Relaxed crystal structures

Ba4CuGa3 (Pmm2), relaxed in r2SCAN+rVV10:
{"group": "Pmm2", "cell": {"a": 4.533, "b": 5.297, "c": 10.958}, "sites": [["Ba", "1a", 0, 0, 0], ["Ba", "1b", 0, 0.5, 0.4828], ["Ba", "1c", 0.5, 0, 0.6922], ["Ba", "1d", 0.5, 0.5, 0.1919], ["Cu", "1a", 0, 0, 0.3034], ["Ga", "1b", 0, 0.5, 0.7921], ["Ga", "1c", 0.5, 0, 0.3748], ["Ga", "1d", 0.5, 0.5, 0.8919]]}

Ba2CuSn3 (Fmmm), relaxed in r2SCAN+rVV10:
{"group": "Fmmm", "cell": {"a": 9.349, "b": 10.191, "c": 16.216}, "sites": [["Ba", "8f", 0.25, 0.25, 0.25], ["Ba", "8h", 0, 0.24, 0], ["Cu", "8i", 0, 0, 0.3321], ["Sn", "8i", 0, 0, 0.1745], ["Sn", "16n", 0.2338, 0, 0.4126]]}

Ba8CuIn2 (C2/m), relaxed in r2SCAN+rVV10:
{"group": "C2/m", "cell": {"a": 20.823, "b": 5.961, "c": 8.078, "beta": 107.71}, "sites": [["Ba", "4i", 0.0991, 0, 0.4278], ["Ba", "4i", 0.1556, 0, 0.9555], ["Ba", "4i", 0.2926, 0, 0.7111], ["Ba", "4i", 0.4742, 0, 0.2071], ["Cu", "2a", 0, 0, 0], ["In", "4i", 0.3165, 0, 0.2949]]}

Ba2CuAg (R3m), relaxed in r2SCAN+rVV10:
{"group": "R3m", "cell": {"a": 4.61, "c": 24.704}, "sites": [["Ba", "3a", 0, 0, 0], ["Ba", "3a", 0, 0, 0.1694], ["Ag", "3a", 0, 0, 0.4179], ["Cu", "3a", 0, 0, 0.7516]]}
